Relaxed crystal structures

Ni2AlSi (P21), relaxed in PBE:
{"group": "P2_1", "cell": {"a": 4.566, "b": 4.588, "c": 4.524, "beta": 87.89}, "sites": [["Ni", "2a", 0.1587, 0.145, 0.904], ["Ni", "2a", 0.3595, 0.856, 0.3868], ["Al", "2a", 0.8466, 0.8538, 0.5939], ["Si", "2a", 0.6609, 0.1583, 0.1011]]}

Ni4Ga3Al (R3), relaxed in PBE:
{"group": "R3", "cell": {"a": 6.577, "c": 8.093}, "sites": [["Ni", "3a", 0, 0, 0.145], ["Ni", "9b", 0.738, 0.9755, 0.6212], ["Al", "3a", 0, 0, 0.8463], ["Ga", "9b", 0.2733, 0.0422, 0.3882]]}

Ni4Al3Si (R3), relaxed in PBE:
{"group": "R3", "cell": {"a": 6.54, "c": 7.832}, "sites": [["Ni", "3a", 0, 0, 0.141], ["Ni", "9b", 0.7363, 0.9664, 0.6264], ["Si", "3a", 0, 0, 0.8473], ["Al", "9b", 0.2665, 0.0411, 0.3859]]}

Ni3Al3Si4 (Im-3m), relaxed in PBE:
{"group": "Im-3m", "cell": {"a": 8.181}, "sites": [["Ni", "12e", 0.3322, 0, 0], ["Al", "12d", 0.25, 0, 0.5], ["Si", "16f", 0.1662, 0.1662, 0.1662]]}

Ni2Al2Si (P-3m1), relaxed in PBE:
{"group": "P-3m1", "cell": {"a": 3.936, "c": 4.951}, "sites": [["Si", "1a", 0, 0, 0], ["Ni", "2d", "1/3", "2/3", 0.1467], ["Al", "2d", "1/3", "2/3", 0.6465]]}

Ni2GeSi (P21/m), relaxed in PBE:
{"group": "P2_1/m", "cell": {"a": 5.258, "b": 3.441, "c": 5.74, "beta": 89.93}, "sites": [["Ni", "2e", 0.0015, 0.25, 0.2017], ["Ni", "2e", 0.5122, 0.25, 0.3211], ["Si", "2e", 0.1833, 0.25, 0.5813], ["Ge", "2e", 0.6872, 0.25, 0.9088]]}

Ni8Zn2Ga3Ge3 (R3), relaxed in PBE:
{"group": "R3", "cell": {"a": 6.553, "c": 16.404}, "sites": [["Ni", "3a", 0, 0, 0.0735], ["Ni", "3a", 0, 0, 0.581], ["Ni", "9b", 0.2633, 0.0185, 0.3139], ["Ni", "9b", 0.2552, 0.0162, 0.8078], ["Zn", "3a", 0, 0, 0.4292], ["Zn", "3a", 0, 0, 0.9209], ["Ga", "9b", 0.7243, 0.9547, 0.1962], ["Ge", "9b", 0.7166, 0.9592, 0.6958]]}

Ni8Zn2Al3Si3 (R3), relaxed in PBE:
{"group": "R3", "cell": {"a": 6.432, "c": 16.031}, "sites": [["Ni", "3a", 0, 0, 0.074], ["Ni", "3a", 0, 0, 0.5869], ["Ni", "9b", 0.2685, 0.0211, 0.3152], ["Ni", "9b", 0.2525, 0.017, 0.8041], ["Zn", "3a", 0, 0, 0.4314], ["Zn", "3a", 0, 0, 0.9208], ["Al", "9b", 0.7255, 0.9566, 0.1966], ["Si", "9b", 0.719, 0.9626, 0.6956]]}

Co2Ni6Al5Si3 (R3), relaxed in PBE:
{"group": "R3", "cell": {"a": 6.425, "c": 15.898}, "sites": [["Co", "3a", 0, 0, 0.072], ["Co", "3a", 0, 0, 0.586], ["Ni", "9b", 0.2643, 0.0252, 0.3167], ["Ni", "9b", 0.2547, 0.0249, 0.8068], ["Al", "3a", 0, 0, 0.432], ["Al", "3a", 0, 0, 0.9232], ["Al", "9b", 0.7296, 0.9553, 0.1958], ["Si", "9b", 0.7216, 0.9575, 0.6948]]}
